Relaxed structures: P4/mmm FePt(001) on Fd-3m ZnGa2O4(100)

5 cells of FePt(001) on 1 of ZnGa2O4(100), with [2-10] along [011]; the film is strained by −3.5% and −3.5% in the plane and +3.9% along its normal. The learned potential PET-MAD placed the film on the substrate, for up to three pairs of terminations. DFT then relaxed up to 6 Å on each side of the interface, with the rest of the substrate held and the rest of the film rigid, and the same atoms of each slab alone.

The interface (20 Fe, 18 Ga, 36 O, 20 Pt and 9 Zn atoms), relaxed in r2SCAN+rVV10:
103
Lattice="5.8848 0 0 0 5.8848 0 0 0 48" pbc="T T F"
O 1.332 3.342 7.171
Ga 5.814 4.226 7.643
O 4.409 5.254 7.559
Zn 2.412 2.984 8.639
Ga 4.343 5.882 9.36
O 5.83 1.241 9.489
O 2.846 1.336 9.577
O 0.041 4.487 9.575
O 2.821 4.586 9.715
Ga 1.335 0.024 9.805
Zn 5.871 2.815 10.642
O 4.246 0.009 11.521
O 1.597 0.03 11.683
Ga 2.969 1.47 11.672
Ga 2.954 4.426 11.673
O 1.618 2.926 11.757
O 4.271 2.94 11.757
Zn 5.804 0 12.717
O 2.942 1.605 13.652
Ga 1.471 2.942 13.747
Ga 4.414 2.942 13.747
O 2.942 4.279 13.652
O 0 1.605 13.842
O 0 4.279 13.842
Zn 2.942 0 14.787
O 1.337 2.942 15.732
O 4.548 2.942 15.732
Ga 0 1.471 15.827
Ga 0 4.414 15.827
O 1.337 0 15.922
O 4.548 0 15.922
Zn 2.942 2.942 16.868
O 0 1.337 17.813
O 0 4.548 17.813
Ga 1.471 0 17.908
Ga 4.414 0 17.908
O 2.942 1.337 18.003
O 2.942 4.548 18.003
Zn 0 2.942 18.948
O 1.605 0 19.894
O 4.279 0 19.894
Ga 2.942 1.471 19.989
Ga 2.942 4.414 19.989
O 1.605 2.942 20.084
O 4.279 2.942 20.084
Zn 0 0 21.047
O 2.943 1.64 21.946
O 2.942 4.245 21.946
Ga 1.444 2.939 22.086
Ga 4.441 2.946 22.086
O 5.882 1.589 22.21
O 0.004 4.296 22.21
Zn 2.943 0 22.88
O 1.341 2.938 24.059
O 4.544 2.947 24.059
O 1.432 0.016 24.224
O 4.452 5.867 24.224
Ga 5.869 1.452 24.261
Ga 0.015 4.433 24.263
Zn 2.943 2.94 25.218
Ga 2.941 0.001 25.554
O 5.782 1.434 26.184
O 0.104 4.452 26.189
Fe 1.172 0.563 27.394
Fe 3.501 1.734 27.382
Fe 5.878 2.939 27.397
Fe 2.369 4.143 27.38
Fe 4.696 5.31 27.394
Pt 5.287 1.169 29.35
Pt 1.756 2.354 29.295
Pt 4.114 3.522 29.296
Pt 2.935 5.88 29.296
Pt 0.583 4.706 29.352
Fe 1.183 0.592 31.249
Fe 3.515 1.766 31.243
Fe 5.877 2.937 31.249
Fe 2.355 4.109 31.243
Fe 4.687 5.284 31.249
Pt 5.289 1.172 33.171
Pt 1.758 2.349 33.171
Pt 4.112 3.526 33.171
Pt 0.581 4.703 33.171
Pt 2.935 5.88 33.171
Fe 1.169 0.584 35.097
Fe 3.523 1.761 35.097
Fe 5.877 2.938 35.097
Fe 2.346 4.115 35.097
Fe 4.7 5.292 35.097
Pt 5.289 1.172 37.023
Pt 1.758 2.349 37.023
Pt 4.112 3.526 37.023
Pt 0.581 4.703 37.023
Pt 2.935 5.88 37.023
Fe 1.169 0.584 38.949
Fe 3.523 1.761 38.949
Fe 5.877 2.938 38.949
Fe 2.346 4.115 38.949
Fe 4.7 5.292 38.949
Pt 5.289 1.172 40.875
Pt 1.758 2.349 40.875
Pt 4.112 3.526 40.875
Pt 0.581 4.703 40.875
Pt 2.935 5.88 40.875

The strained slab of P4/mmm FePt(001) alone (20 Fe and 20 Pt atoms), relaxed in r2SCAN+rVV10:
40
Lattice="5.8848 0 0 0 5.8848 0 0 0 26.88" pbc="T T F"
Fe 1.167 0.584 6.712
Fe 3.521 1.761 6.712
Fe 5.875 2.938 6.712
Fe 2.344 4.115 6.712
Fe 4.698 5.292 6.712
Pt 5.286 1.173 8.613
Pt 1.756 2.35 8.613
Pt 4.109 3.527 8.613
Pt 0.579 4.704 8.613
Pt 2.933 5.88 8.613
Fe 1.167 0.584 10.554
Fe 3.521 1.761 10.554
Fe 5.875 2.938 10.554
Fe 2.344 4.115 10.554
Fe 4.698 5.292 10.554
Pt 5.286 1.173 12.477
Pt 1.756 2.35 12.477
Pt 4.109 3.527 12.477
Pt 0.579 4.704 12.477
Pt 2.933 5.881 12.477
Fe 1.167 0.584 14.403
Fe 3.521 1.761 14.403
Fe 5.875 2.938 14.403
Fe 2.344 4.115 14.403
Fe 4.698 5.292 14.403
Pt 5.286 1.173 16.329
Pt 1.756 2.35 16.329
Pt 4.109 3.527 16.329
Pt 0.579 4.704 16.329
Pt 2.933 5.881 16.329
Fe 1.167 0.584 18.255
Fe 3.521 1.761 18.255
Fe 5.875 2.938 18.255
Fe 2.344 4.115 18.255
Fe 4.698 5.292 18.255
Pt 5.286 1.173 20.181
Pt 1.756 2.35 20.181
Pt 4.109 3.527 20.181
Pt 0.579 4.704 20.181
Pt 2.933 5.881 20.181

The interface (20 Fe, 18 Ga, 36 O, 20 Pt and 9 Zn atoms), relaxed in r2SCAN+rVV10:
103
Lattice="5.8848 0 0 0 5.8848 0 0 0 48" pbc="T T F"
O 1.43 2.676 7.134
O 4.224 3.878 7.154
Ga 5.842 3.439 7.497
Zn 2.922 2.997 8.19
O 0.058 4.543 9.243
O 5.827 1.24 9.292
O 2.95 1.308 9.416
Ga 4.431 5.833 9.44
Ga 1.42 0.058 9.495
O 2.896 4.616 9.498
Zn 0.006 2.873 10.421
O 1.605 0.027 11.428
O 4.273 5.873 11.399
Ga 2.963 1.48 11.453
O 1.61 2.937 11.55
O 4.279 2.945 11.547
Ga 2.927 4.418 11.471
Zn 5.872 0.001 12.536
O 2.942 1.605 13.448
O 2.942 4.279 13.448
Ga 1.471 2.942 13.543
Ga 4.414 2.942 13.543
O 0 1.605 13.638
O 0 4.279 13.638
Zn 2.942 0 14.583
O 1.337 2.942 15.528
O 4.548 2.942 15.528
Ga 0 1.471 15.623
Ga 0 4.414 15.623
O 1.337 0 15.718
O 4.548 0 15.718
Zn 2.942 2.942 16.663
O 0 1.337 17.609
O 0 4.548 17.609
Ga 1.471 0 17.704
Ga 4.414 0 17.704
O 2.942 1.337 17.799
O 2.942 4.548 17.799
Zn 0 2.942 18.744
O 1.605 0 19.689
O 4.279 0 19.689
Ga 2.942 1.471 19.784
Ga 2.942 4.414 19.784
O 1.605 2.942 19.879
O 4.279 2.942 19.879
Zn 0.005 0.048 20.82
O 2.946 1.619 21.767
O 2.944 4.259 21.755
Ga 1.462 2.932 21.881
Ga 4.431 2.935 21.858
O 0.011 4.297 21.91
O 0.005 1.625 21.984
Zn 3.035 5.868 22.81
O 4.541 3.012 23.844
Ga 5.867 4.511 23.832
O 1.299 3.026 23.879
O 1.37 0.043 24.029
O 4.602 0.026 23.997
Ga 5.824 1.523 24.08
Zn 2.964 2.796 25.036
Ga 2.476 0.362 25.551
O 5.829 1.64 26
O 3.043 4.507 25.98
Fe 0.601 0.511 27.401
Fe 5.421 2.893 27.357
Fe 1.754 4.113 27.404
Fe 4.275 5.159 27.405
Fe 3.009 1.655 27.483
Pt 4.783 1.089 29.316
Pt 1.247 2.276 29.316
Pt 3.607 3.446 29.287
Pt 0.072 4.622 29.326
Pt 2.426 5.798 29.317
Fe 3.015 1.689 31.247
Fe 5.362 2.86 31.248
Fe 4.184 5.217 31.247
Fe 0.669 0.51 31.251
Fe 1.847 4.032 31.251
Pt 4.782 1.096 33.171
Pt 1.251 2.273 33.171
Pt 3.605 3.45 33.171
Pt 0.074 4.627 33.171
Pt 2.428 5.804 33.171
Fe 0.662 0.508 35.097
Fe 3.016 1.685 35.097
Fe 5.37 2.862 35.097
Fe 1.839 4.039 35.097
Fe 4.193 5.216 35.097
Pt 4.782 1.096 37.023
Pt 1.251 2.273 37.023
Pt 3.605 3.45 37.023
Pt 0.074 4.627 37.023
Pt 2.428 5.804 37.023
Fe 0.662 0.508 38.949
Fe 3.016 1.685 38.949
Fe 5.37 2.862 38.949
Fe 1.839 4.039 38.949
Fe 4.193 5.216 38.949
Pt 4.782 1.096 40.875
Pt 1.251 2.273 40.875
Pt 3.605 3.45 40.875
Pt 0.074 4.627 40.875
Pt 2.428 5.804 40.875

The slab of Fd-3m ZnGa2O4(100) alone (18 Ga, 36 O and 9 Zn atoms), relaxed in r2SCAN+rVV10:
63
Lattice="5.8848 0 0 0 5.8848 0 0 0 33.6" pbc="T T F"
O 1.43 2.676 7.208
O 4.224 3.878 7.228
Ga 5.842 3.439 7.571
Zn 2.922 2.997 8.264
O 0.058 4.543 9.317
O 5.827 1.24 9.366
O 2.95 1.308 9.49
Ga 4.431 5.833 9.514
Ga 1.42 0.058 9.569
O 2.896 4.616 9.572
Zn 0.006 2.873 10.495
O 1.605 0.027 11.502
Ga 2.963 1.48 11.527
Ga 2.927 4.418 11.545
O 4.273 5.873 11.473
O 1.61 2.937 11.624
O 4.279 2.945 11.621
Zn 5.872 0.001 12.61
O 2.942 1.605 13.522
O 2.942 4.279 13.522
Ga 1.471 2.942 13.617
Ga 4.414 2.942 13.617
O 0 1.605 13.712
O 0 4.279 13.712
Zn 2.942 0 14.657
O 1.337 2.942 15.602
O 4.548 2.942 15.602
Ga 0 1.471 15.697
Ga 0 4.414 15.697
O 1.337 0 15.792
O 4.548 0 15.792
Zn 2.942 2.942 16.738
O 0 1.337 17.683
O 0 4.548 17.683
Ga 1.471 0 17.778
Ga 4.414 0 17.778
O 2.942 1.337 17.873
O 2.942 4.548 17.873
Zn 0 2.942 18.818
O 1.605 0 19.764
O 4.279 0 19.764
Ga 2.942 1.471 19.858
Ga 2.942 4.414 19.858
O 1.605 2.942 19.953
O 4.279 2.942 19.953
Zn 5.883 0.062 20.887
O 2.954 4.273 21.839
O 2.936 1.609 21.854
Ga 1.445 2.965 21.912
O 5.807 4.293 21.943
Ga 4.397 2.902 21.963
O 5.881 1.629 22.064
Zn 3.091 5.881 22.958
O 1.275 3.09 23.827
Ga 5.793 4.514 23.843
O 1.372 5.801 24.009
O 4.55 2.977 24.065
O 4.665 0.105 24.188
Ga 0.124 1.527 24.155
Zn 2.752 3.033 25.173
Ga 2.102 0.031 25.808
O 1.421 1.652 25.904
O 2.824 4.477 26.376
